Relaxed surfaces of IrGa2Cu3O6 (C2/m)

Miller indices refer to the conventional cell with roughly a = 5.2 Å, b = 9.1 Å, c = 6.0 Å, beta = 107.1°. A slab's termination, or an adsorbate's site, needn't be the most stable one. Unless it was free, the lattice is the bulk crystal's, which may come from another functional.

A (13-1) slab with CO added as an adsorbate (1 C, 9 Cu, 6 Ga, 3 Ir and 19 O atoms), relaxed in r2SCAN with the first 12 atoms held:
38
Lattice="6.6747 0 0 -2.5543 8.1034 0 0 0 20.4751" pbc="T T F"
O -0.385 1.967 5.958
O 2.288 7.254 5.965
O 0.915 4.624 6.059
Ir 6.583 0.036 6.479
Cu 3.323 0.006 6.551
Cu 4.717 2.737 6.564
Ga 1.18 2.825 6.578
Cu -0.676 5.378 6.597
Ga 2.491 5.491 6.614
O 3.057 3.544 6.923
O 1.748 0.891 6.996
O 4.374 6.158 7.032
O 6.328 0.186 8.436
O 0.928 2.843 8.504
O 2.315 5.678 8.543
Cu 4.719 1.02 8.812
Ga 1.404 0.985 8.973
Cu -0.618 3.697 8.985
Ir 2.718 3.714 8.978
Ga 4.105 6.406 9.002
Cu 0.735 6.413 9.134
O 3.142 1.757 9.43
O 4.512 4.561 9.467
O -0.857 7.228 9.594
O 1.031 1.295 10.963
O 2.376 3.89 11.036
O 3.659 6.537 10.992
Ga 2.936 1.955 11.352
Cu -0.588 2.094 11.363
Ga 4.248 4.602 11.382
Cu 0.726 4.735 11.359
Cu 2.048 7.385 11.367
Ir -1.258 7.449 11.645
O 4.501 2.819 11.934
O 3.129 0.193 11.964
O -0.865 5.464 11.963
C -1.737 7.697 13.377
O -2.062 7.85 14.467

A (13-1) slab with H2O added as an adsorbate (9 Cu, 6 Ga, 2 H, 3 Ir and 19 O atoms), relaxed in r2SCAN with the first 12 atoms held:
39
Lattice="6.6747 0 0 -2.5543 8.1034 0 0 0 20.4751" pbc="T T F"
O -0.385 1.967 5.958
O 2.288 7.254 5.965
O 0.915 4.624 6.059
Ir 6.583 0.036 6.479
Cu 3.323 0.006 6.551
Cu 4.717 2.737 6.564
Ga 1.18 2.825 6.578
Cu -0.676 5.378 6.597
Ga 2.491 5.491 6.614
O 3.057 3.544 6.923
O 1.748 0.891 6.996
O 4.374 6.158 7.032
O 6.337 0.178 8.433
O 0.936 2.862 8.503
O 2.306 5.657 8.551
Cu 4.742 1.017 8.808
Ga 1.401 1.02 8.966
Cu -0.605 3.706 9.024
Ir 2.741 3.702 8.991
Ga 4.082 6.375 9.008
Cu 0.735 6.383 9.159
O 3.173 1.741 9.426
O 4.525 4.548 9.523
O -0.856 7.227 9.532
O 1.109 1.249 10.941
O 2.407 3.856 11.037
O 3.736 6.551 10.963
Ga 2.993 1.927 11.356
Cu -0.525 2.024 11.358
Cu 0.758 4.664 11.404
Cu 2.17 7.441 11.407
Ga 4.241 4.607 11.499
Ir -1.085 7.381 11.49
O 4.571 2.778 11.91
O 3.197 0.157 12.021
O -0.79 5.45 12.026
H 2.916 5.841 13.352
O 3.498 5.072 13.466
H 4.316 5.416 13.855

A (13-1) slab with H2O added as an adsorbate (9 Cu, 6 Ga, 2 H, 3 Ir and 19 O atoms), relaxed in r2SCAN with the first 12 atoms held:
39
Lattice="6.6747 0 0 -2.5543 8.1034 0 0 0 20.4751" pbc="T T F"
O -0.385 1.967 5.958
O 2.288 7.254 5.965
O 0.915 4.624 6.059
Ir 6.583 0.036 6.479
Cu 3.323 0.006 6.551
Cu 4.717 2.737 6.564
Ga 1.18 2.825 6.578
Cu -0.676 5.378 6.597
Ga 2.491 5.491 6.614
O 3.057 3.544 6.923
O 1.748 0.891 6.996
O 4.374 6.158 7.032
O 6.311 0.198 8.435
O 0.941 2.845 8.513
O 2.323 5.665 8.555
Cu 4.721 1.022 8.836
Ga 1.401 0.981 8.971
Cu -0.603 3.699 8.996
Ir 2.734 3.711 8.986
Ga 4.112 6.403 8.994
Cu 0.729 6.397 9.094
O 3.15 1.738 9.464
O 4.527 4.555 9.481
O -0.864 7.222 9.483
O 1.09 1.282 10.999
O 2.395 3.933 11.044
O 3.75 6.557 11.002
Cu -0.564 2.042 11.407
Ga 2.884 2.036 11.354
Ga 4.3 4.604 11.403
Cu 0.735 4.724 11.402
Cu 2.197 7.424 11.489
Ir -1.144 7.4 11.558
O 4.5 2.791 11.927
O -0.834 5.441 12.041
O 3.209 0.212 12.132
H 2.903 0.129 13.085
O -1.305 7.759 13.521
H -1.28 6.903 13.968

A (13-1) slab with H2O added as an adsorbate (9 Cu, 6 Ga, 2 H, 3 Ir and 19 O atoms), relaxed in r2SCAN with the first 12 atoms held:
39
Lattice="6.6747 0 0 -2.5543 8.1034 0 0 0 20.4751" pbc="T T F"
O -0.385 1.967 5.958
O 2.288 7.254 5.965
O 0.915 4.624 6.059
Ir 6.583 0.036 6.479
Cu 3.323 0.006 6.551
Cu 4.717 2.737 6.564
Ga 1.18 2.825 6.578
Cu -0.676 5.378 6.597
Ga 2.491 5.491 6.614
O 3.057 3.544 6.923
O 1.748 0.891 6.996
O 4.374 6.158 7.032
O 6.326 0.188 8.433
O 0.941 2.849 8.506
O 2.314 5.667 8.549
Cu 4.726 1.018 8.804
Ga 1.404 0.997 8.972
Cu -0.601 3.701 8.987
Ir 2.733 3.707 8.985
Ga 4.092 6.4 9.004
Cu 0.733 6.404 9.124
O 3.161 1.747 9.432
O 4.532 4.555 9.475
O -0.863 7.229 9.54
O 1.09 1.258 10.962
O 2.403 3.87 11.049
O 3.717 6.519 10.995
Ga 2.97 1.929 11.353
Cu -0.538 2.044 11.383
Ga 4.278 4.587 11.387
Cu 0.74 4.667 11.411
Cu 2.144 7.414 11.427
Ir -1.139 7.387 11.538
O 4.543 2.795 11.93
O 3.191 0.183 12.043
O -0.835 5.423 12.053
O -1.259 7.459 13.652
H -1.078 6.505 13.772
H -0.385 7.887 13.763

A (13-1) slab (9 Cu, 6 Ga, 3 Ir and 18 O atoms), relaxed in r2SCAN with the first 12 atoms held:
36
Lattice="6.6747 0 0 -2.5543 8.1034 0 0 0 20.4751" pbc="T T F"
O -0.385 1.967 5.958
O 2.288 7.254 5.965
O 0.915 4.624 6.059
Ir 6.583 0.036 6.479
Cu 3.323 0.006 6.551
Cu 4.717 2.737 6.564
Ga 1.18 2.825 6.578
Cu -0.676 5.378 6.597
Ga 2.491 5.491 6.614
O 3.057 3.544 6.923
O 1.748 0.891 6.996
O 4.374 6.158 7.032
O 6.339 0.183 8.436
O 0.945 2.856 8.503
O 2.309 5.661 8.549
Cu 4.74 1.019 8.799
Ga 1.408 1.016 8.971
Cu -0.596 3.703 8.988
Ir 2.741 3.703 8.988
Ga 4.076 6.39 9.006
Cu 0.743 6.387 9.176
O 3.175 1.745 9.427
O 4.538 4.55 9.473
O -0.856 7.224 9.542
O 1.11 1.248 10.944
O 3.736 6.514 10.981
O 2.425 3.861 11.054
Ga 2.992 1.914 11.362
Cu -0.514 2.029 11.382
Ga 4.304 4.58 11.398
Cu 0.766 4.668 11.413
Cu 2.16 7.398 11.425
Ir -1.1 7.369 11.498
O 4.568 2.782 11.916
O 3.196 0.15 12.012
O -0.806 5.439 12.019
